Relaxed structures: P63cm YInO3(10-10) on F-43m YNiBi(100)

1 cell of YInO3(10-10) on 4 of YNiBi(100), with [1-210] along [001]; the film is strained by +4.8% and +2.4% in the plane and −3.1% along its normal. The learned potential PET-MAD placed the film on the substrate, for up to three pairs of terminations. DFT then relaxed up to 6 Å on each side of the interface, with the rest of the substrate held and the rest of the film rigid, and the same atoms of each slab alone.

The interface (28 Bi, 24 In, 28 Ni, 72 O and 52 Y atoms), relaxed in r2SCAN+rVV10:
204
Lattice="4.5449 4.5449 0 -9.0898 9.0898 0 0 0 56" pbc="T T F"
Ni -2.271 4.554 6.753
Ni -6.816 9.099 6.753
Bi 2.27 2.324 7.837
Bi 2.271 6.78 7.839
Bi -2.274 6.869 7.837
Bi -2.274 11.325 7.839
Y 0.021 4.552 7.98
Y 4.52 4.551 7.98
Y -4.523 9.097 7.98
Y -0.025 9.096 7.98
Ni 0.002 2.277 9.526
Ni -4.543 6.822 9.526
Ni 0.002 6.823 9.527
Ni -4.543 11.368 9.527
Bi -0.002 0.004 11.148
Y -2.274 2.275 11.111
Y 2.273 2.271 11.109
Bi -4.547 4.548 11.148
Bi -0.001 4.547 11.147
Y -6.819 6.82 11.111
Y -2.272 6.816 11.109
Bi -4.546 9.092 11.147
Ni -2.273 4.545 12.733
Ni 2.273 4.545 12.733
Ni -6.817 9.09 12.733
Ni -2.273 9.09 12.733
Y 0 0 14.34
Bi -2.272 2.272 14.34
Bi 2.272 2.272 14.34
Y -4.545 4.545 14.34
Y 0 4.545 14.34
Bi -6.817 6.817 14.34
Bi -2.272 6.817 14.34
Y -4.545 9.09 14.34
Ni 0 2.272 15.946
Ni -4.545 6.817 15.946
Ni 0 6.817 15.946
Ni -4.545 11.362 15.946
Bi 0 0 17.553
Y -2.272 2.272 17.553
Y 2.272 2.272 17.553
Bi -4.545 4.545 17.553
Bi 0 4.545 17.553
Y -6.817 6.817 17.553
Y -2.272 6.817 17.553
Bi -4.545 9.09 17.553
Ni -2.273 4.545 19.16
Ni 2.273 4.545 19.16
Ni -6.817 9.09 19.16
Ni -2.273 9.09 19.16
Y 0 0 20.767
Bi -2.272 2.272 20.767
Bi 2.272 2.272 20.767
Y -4.545 4.545 20.767
Y 0 4.545 20.767
Bi -6.817 6.817 20.767
Bi -2.272 6.817 20.767
Y -4.545 9.09 20.767
Ni 0 2.272 22.374
Ni -4.545 6.817 22.374
Ni 0 6.817 22.374
Ni -4.545 11.362 22.374
Y -6.81 6.818 23.944
Y -2.279 6.817 23.898
Y 2.279 6.799 23.933
Y -6.834 11.332 23.917
Bi 0.004 9.078 24.004
Bi 0 4.543 24.09
Bi -4.546 9.101 24.077
Bi -4.553 13.599 24.051
Ni 2.269 4.493 25.601
Ni -2.278 4.552 25.6
Ni -6.823 9.043 25.625
Ni -2.257 9.104 25.582
Bi -2.196 2.211 27.014
Bi -2.411 6.876 26.978
Bi -6.86 11.303 27.019
Bi -6.654 6.791 27.071
Y 0.019 8.922 27.286
Y -4.543 13.434 27.455
Y -0.166 4.941 28.045
Y -4.523 9.177 28.14
Ni 0.029 2.333 28.417
Ni -4.198 6.405 28.821
O -0.652 3.567 29.712
O 0.023 8.983 29.653
O -4.264 13.305 29.727
In -1.822 7.603 29.802
O -3.116 9.475 29.826
O -0.102 6.175 29.922
O -5.886 9.108 29.916
In -7.356 10.608 29.923
Y -2.697 2.782 30.119
Y -2.603 11.661 30.138
In 3.659 4.039 31.538
O 1.878 2.836 31.628
Y 0.027 4.59 31.648
In -3.981 5.542 31.561
O 2.226 5.691 31.574
O -5.604 6.915 31.702
O -2.742 7.313 31.716
Y -4.442 9.069 31.738
O -2.346 4.17 31.763
O -4.07 11.384 31.76
O -6.155 9.322 33.249
O -0.148 6.219 33.252
In 1.348 1.76 33.401
O -4.521 4.535 33.381
In -1.652 7.817 33.439
O -9.015 9.145 33.366
Y -2.569 2.629 33.482
O -0.25 3.223 33.522
Y -7.121 7.192 33.496
O -3.133 9.397 33.604
O 2.024 5.466 35.038
O -5.42 7.106 35.035
In 3.615 4.021 35.167
Y -0.314 4.913 35.168
In -3.963 5.529 35.168
O -2.252 6.779 35.169
Y -4.841 9.48 35.168
O -6.721 11.407 35.171
O -2.462 3.959 35.299
O -3.886 11.627 35.298
O -0.411 0.534 36.926
In 1.337 1.748 36.925
Y -2.249 2.312 36.925
O -0.076 3.363 36.925
O -0.027 6.4 36.925
Y -6.795 6.854 36.923
In -1.697 7.804 36.923
O -6.327 9.192 36.925
O -3.322 9.212 36.923
O -0.487 9.545 36.922
O -2.462 3.96 38.549
O -3.886 11.627 38.549
In 3.615 4.02 38.684
Y -0.314 4.913 38.681
In -3.963 5.529 38.677
O -2.254 6.781 38.677
Y -4.84 9.48 38.679
O -6.721 11.407 38.679
O 2.026 5.467 38.813
O -5.421 7.104 38.812
O -0.248 3.194 40.304
O -3.148 9.378 40.302
In 1.343 1.748 40.433
Y -2.587 2.641 40.435
Y -7.114 7.208 40.434
In -1.691 7.801 40.434
O -8.993 9.134 40.438
O 0.02 9.052 40.435
O -0.189 6.232 40.565
O -6.159 9.355 40.565
O 1.861 2.806 42.192
In 3.61 4.021 42.192
O -2.299 4.128 42.192
Y 0.023 4.584 42.191
In -3.97 5.531 42.189
O 2.196 5.635 42.192
O -5.595 6.939 42.19
O -2.76 7.273 42.189
Y -4.523 9.126 42.189
O -4.054 11.464 42.191
O -0.189 6.233 43.816
O -6.159 9.354 43.816
Y -2.586 2.641 43.947
Y -7.113 7.208 43.945
In -1.691 7.801 43.943
O -8.994 9.135 43.945
O 0.018 9.053 43.943
In 1.343 1.747 43.95
O -0.247 3.195 44.08
O -3.148 9.377 44.078
Y -0.299 4.894 45.645
O 2.035 5.487 45.553
O -5.425 7.115 45.551
Y -4.826 9.457 45.645
O 2.301 2.332 45.743
In 3.595 4.021 45.687
In -3.958 5.554 45.686
O -2.267 6.846 45.742
O -2.456 3.972 45.822
O -3.909 11.609 45.82
O 0.018 6.398 47.36
O -6.334 9.135 47.359
O -0.459 0.548 47.458
In 1.275 1.721 47.515
Y -2.271 2.33 47.534
O -0.136 3.397 47.509
O -5.029 5.066 47.458
Y -6.809 6.88 47.53
In -1.659 7.876 47.512
O -3.334 9.289 47.508
O -2.482 4.075 49.048
Y -0.362 5.04 48.999
Y -4.978 9.514 48.998
O -4.017 11.634 49.041
In 3.414 3.788 49.058
In -3.726 5.738 49.059
O 1.888 5.172 49.225
O -1.923 6.79 49.246
O -5.107 7.265 49.224
O -6.728 11.077 49.249

The strained slab of P63cm YInO3(10-10) alone (24 In, 72 O and 24 Y atoms), relaxed in r2SCAN+rVV10:
120
Lattice="4.5449 4.5449 0 -9.0898 9.0898 0 0 0 33.6" pbc="T T F"
O -4.21 4.487 7.121
O -4.45 13.337 7.121
O -0.397 2.882 7.156
O -2.845 9.524 7.155
In 1.138 1.503 7.301
O -0.213 6.328 7.333
In -1.466 7.988 7.3
O -6.292 9.34 7.333
Y -2.644 2.747 7.369
Y -2.711 11.771 7.368
In 3.543 3.975 8.849
Y -0.007 4.583 8.832
In -3.938 5.583 8.848
Y -4.545 9.134 8.831
O 1.802 2.805 8.899
O 2.131 5.652 8.858
O -5.614 6.996 8.857
O -2.769 7.325 8.898
O -2.261 4.112 9.008
O -4.075 11.388 9.007
O -0.191 6.225 10.539
O -6.187 9.318 10.541
O 0.026 0.041 10.617
O -4.546 4.549 10.614
In 1.319 1.732 10.669
Y -2.578 2.598 10.714
Y -7.103 7.164 10.712
In -1.695 7.807 10.668
O -0.247 3.196 10.812
O -3.159 9.372 10.812
O 2.017 5.447 12.28
O -5.428 7.086 12.277
In 3.608 4.002 12.409
Y -0.322 4.894 12.411
In -3.971 5.51 12.41
O -2.26 6.761 12.411
Y -4.849 9.461 12.41
O -6.728 11.388 12.413
O -2.47 3.94 12.541
O -3.894 11.608 12.541
O -0.419 0.515 14.168
In 1.33 1.729 14.168
Y -2.257 2.293 14.167
O -0.084 3.344 14.168
O -0.034 6.381 14.168
Y -6.803 6.835 14.165
In -1.705 7.785 14.165
O -6.335 9.173 14.167
O -3.33 9.193 14.166
O -0.495 9.526 14.165
O -2.469 3.941 15.792
O -3.894 11.607 15.791
In 3.608 4.001 15.926
Y -0.322 4.894 15.923
In -3.971 5.51 15.919
O -2.262 6.762 15.919
Y -4.848 9.461 15.921
O -6.729 11.388 15.921
O 2.018 5.448 16.056
O -5.428 7.085 16.054
O -0.256 3.175 17.547
O -3.155 9.359 17.544
In 1.335 1.729 17.676
Y -2.594 2.622 17.677
Y -7.121 7.189 17.677
In -1.698 7.782 17.677
O 0.012 9.033 17.678
O -9.001 9.115 17.68
O -0.197 6.213 17.808
O -6.166 9.336 17.807
O 1.854 2.787 19.435
In 3.602 4.002 19.434
O -2.307 4.109 19.434
Y 0.016 4.565 19.433
In -3.978 5.512 19.432
O 2.188 5.616 19.434
O -5.602 6.92 19.432
O -2.767 7.254 19.431
Y -4.53 9.107 19.432
O -4.062 11.445 19.433
O -0.197 6.214 21.058
O -6.167 9.335 21.058
In 1.335 1.728 21.193
Y -2.594 2.622 21.189
Y -7.12 7.189 21.188
In -1.698 7.782 21.186
O 0.01 9.034 21.186
O -9.001 9.116 21.188
O -0.254 3.176 21.322
O -3.156 9.357 21.321
O 2.027 5.468 22.795
O -5.433 7.096 22.794
In 3.588 4.002 22.93
Y -0.306 4.875 22.887
In -3.966 5.535 22.929
Y -4.833 9.438 22.888
O 2.294 2.313 22.986
O -2.274 6.827 22.985
O -2.464 3.953 23.064
O -3.917 11.59 23.062
O 0.01 6.379 24.602
O -6.342 9.116 24.601
O -0.466 0.529 24.7
O -5.037 5.047 24.701
In 1.268 1.702 24.757
Y -2.279 2.311 24.776
O -0.144 3.378 24.752
Y -6.817 6.861 24.773
In -1.667 7.857 24.755
O -3.341 9.27 24.751
Y -0.37 5.021 26.241
Y -4.985 9.495 26.24
In 3.406 3.769 26.3
O -2.49 4.056 26.29
In -3.733 5.719 26.301
O -4.025 11.615 26.284
O 1.881 5.153 26.468
O -1.93 6.771 26.488
O -5.115 7.246 26.467
O -6.736 11.058 26.491

The interface (28 Bi, 24 In, 28 Ni, 72 O and 52 Y atoms), relaxed in r2SCAN+rVV10:
204
Lattice="4.5449 4.5449 0 -9.0898 9.0898 0 0 0 56" pbc="T T F"
Ni -2.271 4.554 6.775
Ni -6.816 9.099 6.775
Bi 2.27 2.324 7.858
Bi 2.271 6.78 7.86
Bi -2.274 6.869 7.858
Bi -2.274 11.325 7.86
Y 0.021 4.552 8.001
Y 4.52 4.551 8.002
Y -4.523 9.097 8.001
Y -0.025 9.096 8.002
Ni 0.002 2.277 9.547
Ni -4.543 6.822 9.547
Ni 0.002 6.823 9.548
Ni -4.543 11.368 9.548
Y -2.274 2.275 11.132
Y 2.273 2.271 11.13
Y -6.819 6.82 11.132
Y -2.272 6.816 11.13
Bi -0.002 0.004 11.169
Bi -4.547 4.548 11.169
Bi -0.001 4.547 11.168
Bi -4.546 9.092 11.168
Ni -2.273 4.545 12.754
Ni 2.273 4.545 12.754
Ni -6.817 9.09 12.754
Ni -2.273 9.09 12.754
Y 0 0 14.361
Bi -2.272 2.272 14.361
Bi 2.272 2.272 14.361
Y -4.545 4.545 14.361
Y 0 4.545 14.361
Bi -6.817 6.817 14.361
Bi -2.272 6.817 14.361
Y -4.545 9.09 14.361
Ni 0 2.272 15.968
Ni -4.545 6.817 15.968
Ni 0 6.817 15.968
Ni -4.545 11.362 15.968
Bi 0 0 17.575
Y -2.272 2.272 17.575
Y 2.272 2.272 17.575
Bi -4.545 4.545 17.575
Bi 0 4.545 17.575
Y -6.817 6.817 17.575
Y -2.272 6.817 17.575
Bi -4.545 9.09 17.575
Ni -2.273 4.545 19.181
Ni 2.273 4.545 19.181
Ni -6.817 9.09 19.181
Ni -2.273 9.09 19.181
Y 0 0 20.788
Bi -2.272 2.272 20.788
Bi 2.272 2.272 20.788
Y -4.545 4.545 20.788
Y 0 4.545 20.788
Bi -6.817 6.817 20.788
Bi -2.272 6.817 20.788
Y -4.545 9.09 20.788
Ni 0 2.272 22.395
Ni -4.545 6.817 22.395
Ni 0 6.817 22.395
Ni -4.545 11.362 22.395
Y -2.263 2.264 23.941
Y -2.284 6.829 23.894
Y -6.806 6.822 23.965
Bi 0.005 9.077 24.048
Y -6.829 11.34 23.959
Bi 0.004 4.553 24.082
Bi -4.547 9.108 24.113
Bi -4.549 13.607 24.075
Ni 2.274 4.527 25.625
Ni -2.272 4.562 25.593
Ni -2.247 9.102 25.607
Ni -6.841 9.058 25.668
Bi -2.375 6.842 26.943
Bi -2.187 2.28 27.015
Bi 2.209 2.254 27.09
Bi -6.663 6.775 27.082
Y 0.023 8.914 27.454
Y -4.551 13.449 27.485
Y -0.024 4.79 27.643
Y -4.549 9.181 28.124
Ni -0.067 2.35 28.551
Ni -4.26 6.586 28.727
O -0.119 5.566 29.723
O 0.031 8.499 29.737
In -1.768 7.219 29.772
O -3.147 9.312 29.807
O -4.244 13.132 29.761
O -5.924 8.992 29.895
In -7.472 10.421 29.947
Y -2.608 11.496 30.143
Y 1.825 6.864 30.154
O -0.524 2.457 30.342
In -3.943 5.173 31.515
O 2.111 5.184 31.541
O -5.472 6.681 31.496
In 3.707 3.71 31.562
Y 0.035 4.189 31.641
O 2.032 2.411 31.677
O -2.658 6.932 31.668
Y -4.431 8.798 31.677
O -2.407 3.736 31.823
O -3.944 11.178 31.868
O -0.011 5.962 33.238
O -6.188 8.867 33.238
O 4.242 4.693 33.365
In -1.572 7.441 33.402
O -0.376 9.197 33.364
In -7.659 10.459 33.413
O -0.081 2.957 33.544
Y 2.342 6.529 33.456
Y -2.21 11.061 33.477
O -3.176 8.951 33.551
O -2.458 3.531 35.152
Y -0.27 4.603 35.152
O 2.068 5.071 35.153
In -3.866 5.156 35.152
O -2.124 6.366 35.151
O -5.269 6.827 35.154
Y -4.813 9.149 35.153
O -6.59 10.987 35.155
O -3.762 11.322 35.154
In -5.376 12.735 35.154
O -0.043 2.967 36.778
O -3.164 8.936 36.778
O 4.283 4.677 36.908
Y 2.356 6.558 36.908
In -1.596 7.435 36.906
O -0.343 9.144 36.906
In -7.649 10.469 36.913
Y -2.211 11.084 36.91
O -0.02 5.977 37.041
O -6.202 8.879 37.042
O -2.291 3.705 38.531
O -3.931 11.15 38.533
O 2.01 2.405 38.667
Y 0.083 4.285 38.663
In -3.868 5.162 38.663
O -2.617 6.873 38.664
Y -4.483 8.812 38.663
In -5.376 12.741 38.662
O 2.23 5.24 38.794
O -5.437 6.664 38.794
O -0.205 2.799 40.42
O -0.185 5.803 40.419
Y 2.002 6.875 40.418
In -1.593 7.428 40.418
O 0.149 8.638 40.418
O -6.034 9.049 40.421
O -2.997 9.099 40.42
In -7.649 10.463 40.421
Y -2.54 11.421 40.42
O -4.318 13.259 40.421
O 2.23 5.239 42.045
O -5.436 6.664 42.045
O 2.01 2.404 42.174
Y 0.083 4.285 42.174
In -3.868 5.162 42.172
O -2.616 6.871 42.172
Y -4.484 8.812 42.176
In -5.377 12.741 42.179
O -2.293 3.705 42.307
O -3.929 11.152 42.309
O -0.019 5.978 43.797
O -6.203 8.878 43.8
O 4.282 4.677 43.933
Y 2.356 6.557 43.93
In -1.595 7.435 43.93
O -0.345 9.146 43.931
In -7.648 10.469 43.929
Y -2.211 11.084 43.93
O -0.042 2.967 44.06
O -3.165 8.936 44.061
O -2.423 3.612 45.569
Y -0.321 4.595 45.63
Y -4.8 9.207 45.63
O -3.822 11.305 45.57
In 3.659 3.678 45.681
In -3.889 5.22 45.678
O -2.12 6.433 45.729
O -6.641 10.996 45.724
O 2.088 5.141 45.77
O -5.348 6.795 45.772
O -0.215 2.866 47.245
O -3.074 9.097 47.247
O 0.167 8.702 47.448
O -4.364 13.26 47.446
Y 2.028 6.851 47.524
In -1.547 7.515 47.491
In -7.723 10.428 47.489
Y -2.511 11.4 47.525
O -0.073 5.867 47.584
O -6.073 8.956 47.584
Y 0.159 4.155 48.956
O 2.271 5.111 49.043
In -3.643 5.393 49.047
O -5.321 6.611 49.047
Y -4.362 8.723 48.958
In -5.601 12.525 49.045
O 1.671 2.401 49.227
O -2.112 4.01 49.163
O -2.612 7.212 49.227
O -4.215 10.995 49.164

The strained slab of P63cm YInO3(10-10) alone (24 In, 72 O and 24 Y atoms), relaxed in r2SCAN+rVV10:
120
Lattice="4.5449 4.5449 0 -9.0898 9.0898 0 0 0 33.6" pbc="T T F"
O -4.154 4.172 7.127
O -4.396 13.019 7.127
O -0.371 2.579 7.205
O -2.803 9.238 7.204
In 1.172 1.201 7.302
O -0.2 6.018 7.316
In -1.426 7.694 7.301
O -6.241 9.065 7.317
Y 1.908 6.98 7.393
Y -2.658 11.502 7.394
Y 0.041 4.282 8.828
O 2.147 5.268 8.76
O -5.492 6.72 8.763
Y -4.505 8.826 8.831
O 1.887 2.446 8.902
In 3.616 3.62 8.856
In -3.846 5.25 8.857
O -2.671 6.979 8.901
O -2.26 3.731 9.112
O -3.952 11.126 9.114
O -0.022 5.987 10.543
O -6.209 8.887 10.543
O 4.219 4.671 10.617
O -0.355 9.193 10.618
Y 2.357 6.536 10.705
In -1.597 7.451 10.666
In -7.677 10.46 10.666
Y -2.213 11.057 10.708
O -0.071 2.962 10.801
O -3.183 8.939 10.801
O -2.462 3.527 12.411
Y -0.275 4.599 12.41
O 2.063 5.067 12.412
In -3.87 5.152 12.41
O -2.128 6.362 12.41
O -5.274 6.823 12.412
Y -4.817 9.145 12.412
O -6.595 10.983 12.413
O -3.766 11.318 12.413
In -5.381 12.732 12.413
O -0.047 2.963 14.037
O -3.169 8.933 14.037
O 4.278 4.673 14.166
Y 2.351 6.554 14.166
In -1.6 7.431 14.164
O -0.348 9.14 14.164
In -7.654 10.465 14.171
Y -2.216 11.081 14.168
O -0.025 5.974 14.299
O -6.206 8.875 14.3
O -2.296 3.702 15.789
O -3.935 11.146 15.792
O 2.005 2.401 15.925
Y 0.079 4.281 15.921
In -3.872 5.159 15.922
O -2.622 6.87 15.922
Y -4.488 8.808 15.922
In -5.38 12.737 15.921
O 2.226 5.236 16.052
O -5.442 6.66 16.052
O -0.209 2.795 17.678
O -0.19 5.8 17.677
Y 1.998 6.872 17.677
In -1.598 7.425 17.677
O 0.144 8.635 17.676
O -6.038 9.046 17.679
O -3.001 9.095 17.679
In -7.653 10.459 17.679
Y -2.545 11.418 17.678
O -4.323 13.256 17.68
O 2.225 5.236 19.303
O -5.441 6.66 19.303
O 2.006 2.401 19.433
Y 0.079 4.282 19.433
In -3.873 5.159 19.43
O -2.62 6.867 19.43
Y -4.488 8.808 19.434
In -5.381 12.737 19.438
O -2.297 3.701 19.566
O -3.934 11.148 19.567
O -0.023 5.974 21.055
O -6.208 8.874 21.058
O 4.278 4.674 21.192
Y 2.351 6.553 21.188
In -1.6 7.431 21.188
O -0.35 9.142 21.189
In -7.653 10.465 21.187
Y -2.216 11.08 21.188
O -0.047 2.963 21.319
O -3.17 8.932 21.319
O -2.428 3.608 22.827
O -3.826 11.302 22.828
In 3.655 3.674 22.939
Y -0.326 4.592 22.889
In -3.894 5.216 22.937
Y -4.805 9.203 22.889
O 2.084 5.137 23.028
O -2.124 6.43 22.987
O -5.352 6.791 23.03
O -6.645 10.992 22.982
O -0.219 2.862 24.504
O -3.079 9.093 24.505
In -1.552 7.511 24.749
O 0.162 8.698 24.706
In -7.728 10.425 24.747
O -4.369 13.257 24.705
O -0.078 5.864 24.842
Y 2.023 6.847 24.782
O -6.078 8.952 24.842
Y -2.516 11.397 24.784
Y 0.155 4.151 26.214
Y -4.367 8.72 26.216
O 2.266 5.107 26.301
In -3.648 5.389 26.305
O -5.325 6.607 26.305
In -5.606 12.521 26.304
O -2.116 4.006 26.421
O -4.219 10.991 26.422
O 1.667 2.398 26.485
O -2.617 7.208 26.486

The interface (28 Bi, 24 In, 28 Ni, 72 O and 52 Y atoms), relaxed in r2SCAN+rVV10:
204
Lattice="4.5449 4.5449 0 -9.0898 9.0898 0 0 0 56" pbc="T T F"
Ni -2.271 4.554 6.776
Ni -6.816 9.099 6.776
Bi 2.27 2.324 7.86
Bi 2.271 6.78 7.862
Bi -2.274 6.869 7.86
Bi -2.274 11.325 7.862
Y 0.021 4.552 8.003
Y 4.52 4.551 8.003
Y -4.523 9.097 8.003
Y -0.025 9.096 8.003
Ni 0.002 2.277 9.549
Ni -4.543 6.822 9.549
Ni 0.002 6.823 9.55
Ni -4.543 11.368 9.55
Y -2.274 2.275 11.134
Y 2.273 2.271 11.132
Y -6.819 6.82 11.134
Y -2.272 6.816 11.132
Bi -0.002 0.004 11.171
Bi -4.547 4.548 11.171
Bi -0.001 4.547 11.17
Bi -4.546 9.092 11.17
Ni -2.273 4.545 12.756
Ni 2.273 4.545 12.756
Ni -6.817 9.09 12.756
Ni -2.273 9.09 12.756
Y 0 0 14.363
Bi -2.272 2.272 14.363
Bi 2.272 2.272 14.363
Y -4.545 4.545 14.363
Y 0 4.545 14.363
Bi -6.817 6.817 14.363
Bi -2.272 6.817 14.363
Y -4.545 9.09 14.363
Ni 0 2.272 15.97
Ni -4.545 6.817 15.97
Ni 0 6.817 15.97
Ni -4.545 11.362 15.97
Bi 0 0 17.576
Y -2.272 2.272 17.576
Y 2.272 2.272 17.576
Bi -4.545 4.545 17.576
Bi 0 4.545 17.576
Y -6.817 6.817 17.576
Y -2.272 6.817 17.576
Bi -4.545 9.09 17.576
Ni -2.273 4.545 19.183
Ni 2.273 4.545 19.183
Ni -6.817 9.09 19.183
Ni -2.273 9.09 19.183
Y 0 0 20.79
Bi -2.272 2.272 20.79
Bi 2.272 2.272 20.79
Y -4.545 4.545 20.79
Y 0 4.545 20.79
Bi -6.817 6.817 20.79
Bi -2.272 6.817 20.79
Y -4.545 9.09 20.79
Ni 0 2.272 22.397
Ni -4.545 6.817 22.397
Ni 0 6.817 22.397
Ni -4.545 11.362 22.397
Y 2.256 2.284 23.901
Y -6.806 6.81 23.937
Y -2.26 2.277 23.966
Y -2.285 6.796 23.967
Bi -0.003 4.564 24.117
Bi -4.54 9.102 24.074
Bi -0.001 9.061 24.077
Bi -4.543 13.62 24.05
Ni 2.296 4.548 25.614
Ni -6.823 9.108 25.579
Ni -2.263 9.069 25.623
Ni -2.292 4.519 25.68
Bi 2.172 2.288 26.963
Bi -6.721 6.836 27.005
Bi -2.117 2.218 27.076
Bi -2.338 6.81 27.107
Y -0.005 8.913 27.496
Y -4.513 13.452 27.468
Y -4.553 9.336 27.598
Y -0.002 4.636 28.095
Ni -4.676 6.916 28.598
Ni 0.276 2.06 28.778
O -4.562 10.047 29.628
O -4.539 13.033 29.733
In 2.65 2.843 29.806
O -1.423 4.45 29.778
O 0.3 8.579 29.755
O 1.368 4.775 29.889
In -2.988 5.913 29.958
Y 2.011 6.979 30.129
Y -2.701 11.285 30.139
O -4.995 6.988 30.455
O -0.774 2.244 31.447
O -2.511 9.577 31.546
In -8.462 9.704 31.488
In -0.834 8.257 31.556
Y -4.846 8.988 31.639
O -6.662 10.917 31.645
Y -0.174 4.631 31.7
O -1.998 6.47 31.699
O -7.051 8.123 31.817
O 0.749 6.754 31.891
O 4.152 4.68 33.341
O -1.673 4.25 33.391
O 1.338 4.314 33.375
In -3.123 5.93 33.415
O -4.548 7.54 33.418
O -0.332 9.268 33.367
O -4.465 10.527 33.382
In -6.103 11.972 33.388
Y 2.422 6.468 33.469
Y -2.155 11.001 33.457
O 0.767 6.7 35.02
O -6.898 8.123 35.02
Y -0.187 4.553 35.15
O -2.068 6.48 35.15
In -8.4 9.691 35.147
O -6.691 10.944 35.147
In -0.821 8.183 35.154
Y -4.75 9.076 35.151
O -0.767 2.177 35.282
O -2.411 9.63 35.284
O 1.506 4.451 36.772
O -4.684 7.357 36.775
In -3.094 5.911 36.904
Y 2.085 6.826 36.905
O 0.205 8.752 36.908
Y -2.478 11.349 36.905
In -6.127 11.964 36.905
O -4.417 13.215 36.906
O -1.505 4.428 37.035
O -4.626 10.395 37.036
O -0.942 2.012 38.66
O 1.894 2.346 38.659
Y 0.13 4.199 38.66
O 0.599 6.538 38.662
O -2.575 6.969 38.663
In -0.827 8.184 38.662
O -6.736 8.29 38.662
Y -4.413 8.747 38.662
In -8.406 9.694 38.66
O -2.24 9.798 38.662
O -1.506 4.427 40.286
O -4.626 10.396 40.286
In -3.093 5.91 40.421
Y 2.085 6.826 40.416
O 0.204 8.753 40.416
Y -2.478 11.348 40.418
In -6.127 11.964 40.414
O -4.418 13.216 40.414
O 1.505 4.45 40.549
O -4.683 7.358 40.55
O -0.767 2.179 42.039
O -2.412 9.629 42.041
Y -0.188 4.553 42.171
O -2.067 6.48 42.175
In -0.821 8.184 42.17
Y -4.751 9.076 42.172
In -8.4 9.692 42.171
O -6.689 10.942 42.172
O 0.767 6.7 42.302
O -6.899 8.122 42.302
O -1.674 4.265 43.928
O 1.331 4.285 43.927
O 4.166 4.618 43.926
In -3.099 5.911 43.929
Y 2.403 6.472 43.926
O -4.513 7.526 43.929
O -0.303 9.242 43.929
O -4.463 10.563 43.929
Y -2.141 11.02 43.928
In -6.134 11.966 43.926
O 0.763 6.677 45.541
O -6.894 8.108 45.543
Y -0.207 4.561 45.635
Y -4.774 9.08 45.635
O -2.079 6.425 45.726
In -0.829 8.156 45.672
In -8.378 9.695 45.668
O -6.642 10.944 45.72
O -0.755 2.176 45.799
O -2.397 9.627 45.802
O 1.528 4.487 47.235
O -4.708 7.345 47.238
O 0.243 8.642 47.436
O -4.317 13.171 47.435
In -3.124 5.817 47.491
Y 2.088 6.789 47.516
Y -2.462 11.33 47.516
In -6.037 11.991 47.487
O -1.475 4.349 47.584
O -4.569 10.343 47.583
O -0.722 1.999 49.04
Y 0.239 4.111 48.953
In -1.003 7.915 49.039
Y -4.331 8.633 48.955
O -2.22 9.593 49.041
In -8.134 9.873 49.038
O 1.984 2.604 49.224
O 0.379 6.382 49.156
O -2.823 6.885 49.226
O -6.602 8.491 49.161

The strained slab of P63cm YInO3(10-10) alone (24 In, 72 O and 24 Y atoms), relaxed in r2SCAN+rVV10:
120
Lattice="4.5449 4.5449 0 -9.0898 9.0898 0 0 0 33.6" pbc="T T F"
O 0.212 8.421 7.129
O -8.635 8.66 7.125
O 1.804 4.634 7.204
O -4.85 7.071 7.204
O -1.633 4.463 7.315
In -3.308 5.691 7.295
O -4.679 10.506 7.317
In -5.906 12.182 7.295
Y 1.954 6.901 7.394
Y -2.572 11.463 7.395
O -0.881 2.123 8.763
Y 0.103 4.224 8.823
Y -4.44 8.77 8.825
O -2.339 9.755 8.766
O 1.949 2.366 8.892
O -2.582 6.924 8.894
In -0.862 8.108 8.86
In -8.324 9.735 8.855
O 0.659 6.525 9.106
O -6.741 8.213 9.107
O -1.606 4.28 10.579
O 4.223 4.621 10.612
O -0.298 9.194 10.622
O -4.494 10.482 10.579
In -3.068 5.857 10.66
Y 2.39 6.42 10.713
Y -2.091 11.03 10.716
In -6.076 11.938 10.66
O 1.408 4.316 10.776
O -4.532 7.464 10.777
O 0.763 6.697 12.281
O -6.902 8.121 12.281
Y -0.191 4.551 12.411
O -2.072 6.478 12.411
In -0.825 8.18 12.415
Y -4.754 9.073 12.412
In -8.404 9.689 12.408
O -6.695 10.941 12.408
O -0.771 2.174 12.543
O -2.415 9.628 12.545
O 1.502 4.448 14.033
O -4.688 7.354 14.036
In -3.098 5.909 14.165
Y 2.081 6.823 14.166
O 0.201 8.75 14.169
Y -2.482 11.346 14.166
In -6.131 11.962 14.166
O -4.42 13.212 14.167
O -1.509 4.425 14.296
O -4.63 10.392 14.297
O -0.945 2.01 15.921
O 1.89 2.343 15.92
Y 0.126 4.197 15.921
O 0.595 6.535 15.923
O -2.579 6.966 15.924
In -0.831 8.181 15.923
O -6.74 8.288 15.923
Y -4.417 8.745 15.923
In -8.41 9.691 15.921
O -2.244 9.796 15.923
O -1.51 4.424 17.547
O -4.63 10.393 17.547
In -3.098 5.908 17.682
Y 2.081 6.823 17.677
O 0.2 8.75 17.677
Y -2.482 11.346 17.679
In -6.131 11.961 17.675
O -4.422 13.214 17.675
O 1.501 4.447 17.81
O -4.687 7.355 17.811
O -0.771 2.176 19.3
O -2.416 9.626 19.302
Y -0.192 4.551 19.432
O -2.071 6.477 19.436
In -0.825 8.181 19.431
Y -4.755 9.074 19.433
In -8.404 9.689 19.433
O -6.693 10.94 19.433
O 0.763 6.698 19.563
O -6.902 8.12 19.563
O -1.678 4.262 21.189
O 1.327 4.282 21.188
O 4.162 4.616 21.187
In -3.103 5.908 21.19
Y 2.399 6.469 21.187
O -4.517 7.523 21.19
O -0.307 9.239 21.19
O -4.467 10.56 21.19
Y -2.145 11.017 21.189
In -6.138 11.964 21.187
O 0.759 6.675 22.802
O -6.898 8.106 22.804
Y -0.211 4.558 22.896
In -0.833 8.154 22.933
Y -4.778 9.077 22.896
In -8.382 9.692 22.929
O -2.083 6.422 22.987
O -6.646 10.942 22.981
O -0.759 2.173 23.06
O -2.401 9.624 23.063
O 1.524 4.484 24.496
O -4.712 7.342 24.499
O 0.239 8.64 24.697
In -6.041 11.989 24.748
O -4.321 13.168 24.696
O -1.479 4.347 24.845
In -3.128 5.814 24.752
Y 2.084 6.786 24.777
O -4.573 10.341 24.844
Y -2.466 11.328 24.777
Y 0.235 4.108 26.214
Y -4.335 8.63 26.216
O -0.726 1.996 26.301
In -1.007 7.912 26.3
O -2.224 9.591 26.302
In -8.138 9.87 26.299
O 0.375 6.379 26.417
O -6.606 8.488 26.422
O 1.98 2.602 26.485
O -2.827 6.882 26.487
